Relaxed structures from a DFT study of the etch step HCl(g) → Cl (on 3 Co) + H (on 3 Co) (HCl breaking its H-Cl bond) on bare Co(0001)

They can include metastable forms and reference structures, such as a clean host or a free molecule. Learned potentials proposed many of the starting structures, and made any amorphous part.

A slab (ClCo64H, net moment 115.1 μB), relaxed in r2SCAN+rVV10 with the first 32 atoms held:
66
Lattice="9.8533 0 0 -4.9267 8.5332 0 0 0 22.5" pbc="T T F"
Co 0 1.422 6
Co 2.463 1.422 6
Co 4.927 1.422 6
Co 7.39 1.422 6
Co -1.232 3.555 6
Co 1.232 3.555 6
Co 3.695 3.555 6
Co 6.158 3.555 6
Co -2.463 5.689 6
Co 0 5.689 6
Co 2.463 5.689 6
Co 4.927 5.689 6
Co -3.695 7.822 6
Co -1.232 7.822 6
Co 1.232 7.822 6
Co 3.695 7.822 6
Co 1.232 0.711 8.001
Co 3.695 0.711 8.001
Co 6.158 0.711 8.001
Co 8.622 0.711 8.001
Co 0 2.844 8.001
Co 2.463 2.844 8.001
Co 4.927 2.844 8.001
Co 7.39 2.844 8.001
Co -1.232 4.978 8.001
Co 1.232 4.978 8.001
Co 3.695 4.978 8.001
Co 6.158 4.978 8.001
Co -2.463 7.111 8.001
Co 0 7.111 8.001
Co 2.463 7.111 8.001
Co 4.927 7.111 8.001
Co 1.228 3.556 10.05
Co 6.157 3.553 10.05
Co -0.002 5.688 10.05
Co 4.928 5.69 10.049
Co 3.697 7.827 10.048
Co 0.011 1.418 10.069
Co 2.46 1.417 10.116
Co 4.914 1.416 10.063
Co 7.391 1.426 10.051
Co -1.235 3.554 10.056
Co 3.688 3.553 10.059
Co -2.466 5.702 10.057
Co 2.463 5.689 10.059
Co -3.693 7.835 10.112
Co -1.237 7.827 10.094
Co 1.231 7.826 10.052
Co 6.165 0.718 11.971
Co 8.623 0.711 11.975
Co 4.921 2.838 11.97
Co 7.389 2.845 11.977
Co -0.015 2.851 11.996
Co 2.468 2.898 12.003
Co -1.236 4.971 11.964
Co 1.231 4.99 11.977
Co 3.7 4.98 11.976
Co 6.16 4.975 11.971
Co -2.469 7.089 12.049
Co 0.036 7.09 11.972
Co 2.469 7.116 11.976
Co 4.895 7.098 11.974
Co 1.231 0.715 12.148
Co 3.724 0.713 12.07
H 1.187 2.245 13.001
Cl -2.337 8.395 13.927
